Relaxed structures: Fd-3m MgSc2S4(110) on F-43m InP(110)

1 cell of MgSc2S4(110) on 3 of InP(110), with [1-10] along [1-1-2]; the film is strained by −4.1% and −4.1% in the plane and +3.9% along its normal. The learned potential PET-MAD placed the film on the substrate, for up to three pairs of terminations. DFT then relaxed up to 6 Å on each side of the interface, with the rest of the substrate held and the rest of the film rigid, and the same atoms of each slab alone.

The interface (33 In, 10 Mg, 33 P, 40 S and 20 Sc atoms), relaxed in r2SCAN+rVV10:
136
Lattice="4.162 5.886 0 -8.3241 5.886 0 0 0 56" pbc="T T F"
P -2.083 4.235 7.04
P 2.079 4.235 7.04
P -2.083 10.121 7.04
In -4.165 5.468 7.701
In -0.003 5.468 7.701
In -4.165 11.354 7.701
In -2.078 2.93 9.26
In -6.24 8.816 9.26
In -2.078 8.816 9.26
P 0.002 1.466 9.36
P -4.16 7.352 9.36
P 0.002 7.352 9.36
P -2.08 4.383 11.394
P 2.082 4.383 11.394
P -2.08 10.269 11.394
In -4.16 5.865 11.454
In 0.002 5.865 11.454
In -4.16 11.752 11.454
P 0 1.472 13.5
In -2.081 2.943 13.5
In 2.081 2.943 13.5
P -4.162 7.357 13.5
P 0 7.357 13.5
In -2.081 8.829 13.5
In 0 0 15.581
P -6.243 4.414 15.581
P -2.081 4.415 15.581
P 2.081 4.415 15.581
In -4.162 5.886 15.581
In 0 5.886 15.581
P 0 1.472 17.662
In -2.081 2.943 17.662
In 2.081 2.943 17.662
P -4.162 7.357 17.662
P 0 7.357 17.662
In -2.081 8.829 17.662
In 0 0 19.743
P -6.243 4.414 19.743
P -2.081 4.415 19.743
P 2.081 4.415 19.743
In -4.162 5.886 19.743
In 0 5.886 19.743
P 0 1.472 21.824
In -2.081 2.943 21.824
In 2.081 2.943 21.824
P -4.162 7.357 21.824
P 0 7.357 21.824
In -2.081 8.829 21.824
In -4.127 11.706 23.827
P -2.11 4.388 23.898
In -4.172 5.888 23.86
In -0.044 5.889 23.935
P -2.049 10.251 23.948
P 2.065 4.423 23.952
P 0.066 1.482 25.815
In -2.089 2.811 25.911
P -4.185 7.437 25.89
In 2.071 3.041 26.132
P -0.052 7.28 26.1
In -2.067 8.849 26.117
In -3.944 5.536 27.509
In -4.195 11.719 27.779
In -0.143 5.547 28.021
P -2.114 3.986 28.084
P -6.222 4.436 28.289
P 2.142 4.416 28.369
S 0.245 2.047 29.39
S -3.432 6.809 29.631
Sc -5.916 6.731 29.868
S -0.521 5.666 30.776
Mg -2.812 8.947 30.818
Sc 1.172 3.891 31.067
Mg -2.78 4.862 31.075
S -2.948 2.48 31.156
Sc -0.913 1.152 31.421
S -7.16 5.439 31.524
S -5.157 8.459 31.541
S 2.115 5.41 32.895
Sc 0.125 6.996 32.943
S 0.181 2.58 33.033
S -4.009 5.452 33.224
S -1.945 8.383 33.162
Sc -6.086 6.931 33.311
S -3.06 2.36 35.011
Sc -5.022 3.942 35.021
Mg 3.146 4.789 35.001
S -0.782 5.584 34.973
Sc -2.929 6.894 35.02
Mg -0.867 3.231 35.129
S -7.059 5.492 35.131
S -5.067 8.296 35.15
S -1.888 8.348 36.849
S -4.013 5.441 36.854
Sc -6.075 6.893 37.002
Sc 0.168 6.891 36.995
S 0.193 2.461 37.147
S 2.229 5.442 37.143
Sc -0.874 1.01 38.952
S -3.01 2.357 38.95
Sc 1.214 3.953 38.951
Mg -3.032 4.734 38.952
S -7.063 5.541 38.951
S -0.786 5.511 38.951
S -5.113 8.274 38.951
Mg -2.866 9.047 38.952
S 0.193 2.462 40.755
S 2.231 5.441 40.759
Sc -6.075 6.891 40.901
Sc 0.168 6.893 40.907
S -4.014 5.442 41.048
S -1.888 8.347 41.053
S -3.032 2.388 42.856
Mg -0.785 3.161 42.858
Sc -5.029 3.953 42.857
Mg 3.211 4.734 42.857
S -7.029 5.511 42.856
S -0.82 5.541 42.856
Sc -2.955 6.896 42.857
S -5.091 8.243 42.856
S -1.881 8.348 44.613
S -3.985 5.418 44.693
Sc -6.014 6.844 44.754
S 0.229 2.436 44.896
Sc 0.174 6.891 44.876
S 2.239 5.431 45.029
Mg -2.828 9.007 46.629
Sc -0.93 1.211 46.68
Sc 0.998 3.94 46.677
S -7.174 5.471 46.698
S -5.103 8.407 46.685
S -3.041 2.37 46.769
S -0.797 5.545 46.767
Mg -3.058 4.763 47.028
Sc -5.975 6.83 48.341
S 0.287 2.398 48.549
S -4.148 5.558 48.992

The strained slab of Fd-3m MgSc2S4(110) alone (10 Mg, 40 S and 20 Sc atoms), relaxed in r2SCAN+rVV10:
70
Lattice="4.162 5.886 0 -8.3241 5.886 0 0 0 33.6" pbc="T T F"
S 0.44 2.519 7.017
S -3.453 6.787 6.973
Sc -5.833 7.085 7.405
S -2.914 2.551 8.648
Mg -2.912 4.98 8.623
Mg -2.886 8.619 8.594
S -7.039 5.379 8.675
S -0.648 5.704 8.686
Sc -0.869 1.224 8.769
Sc 0.962 3.967 9.018
S -5.217 8.558 9.231
S 2.261 5.574 10.48
Sc 0.2 7.079 10.557
S 0.115 2.398 10.704
S -4.011 5.439 10.847
S -1.931 8.41 10.843
Sc -6.111 6.803 10.855
Mg 3.125 4.759 12.612
S -0.749 5.609 12.584
Sc -2.93 6.888 12.645
S -3.05 2.402 12.681
Sc -5.023 3.943 12.673
S -7.074 5.468 12.735
S -5.119 8.247 12.695
Mg -0.861 3.261 12.763
S -4.016 5.441 14.474
S -1.892 8.347 14.47
Sc -6.079 6.892 14.622
Sc 0.164 6.89 14.616
S 0.189 2.46 14.768
S 2.225 5.442 14.764
Sc -0.878 1.009 16.572
S -3.014 2.356 16.571
Sc 1.21 3.952 16.572
Mg -3.036 4.734 16.572
S -7.067 5.54 16.571
S -0.79 5.51 16.571
S -5.117 8.273 16.571
Mg -2.87 9.046 16.573
S 0.189 2.461 18.375
S 2.226 5.441 18.379
Sc -6.079 6.89 18.521
Sc 0.164 6.892 18.527
S -4.018 5.442 18.669
S -1.892 8.346 18.673
S -3.036 2.387 20.477
Mg -0.789 3.16 20.478
Sc -5.033 3.952 20.477
Mg 3.207 4.734 20.477
S -7.033 5.51 20.476
S -0.824 5.54 20.476
Sc -2.959 6.895 20.477
S -5.095 8.242 20.476
S -1.885 8.347 22.233
S -3.989 5.417 22.313
Sc -6.018 6.843 22.374
S 0.225 2.436 22.516
Sc 0.17 6.891 22.496
S 2.235 5.43 22.649
Mg -2.831 9.006 24.25
Sc -0.934 1.21 24.3
Sc 0.994 3.939 24.297
S -7.178 5.47 24.319
S -5.107 8.406 24.305
S -3.045 2.369 24.389
S -0.801 5.544 24.387
Mg -3.062 4.762 24.648
Sc -5.979 6.83 25.962
S 0.283 2.398 26.169
S -4.152 5.557 26.613
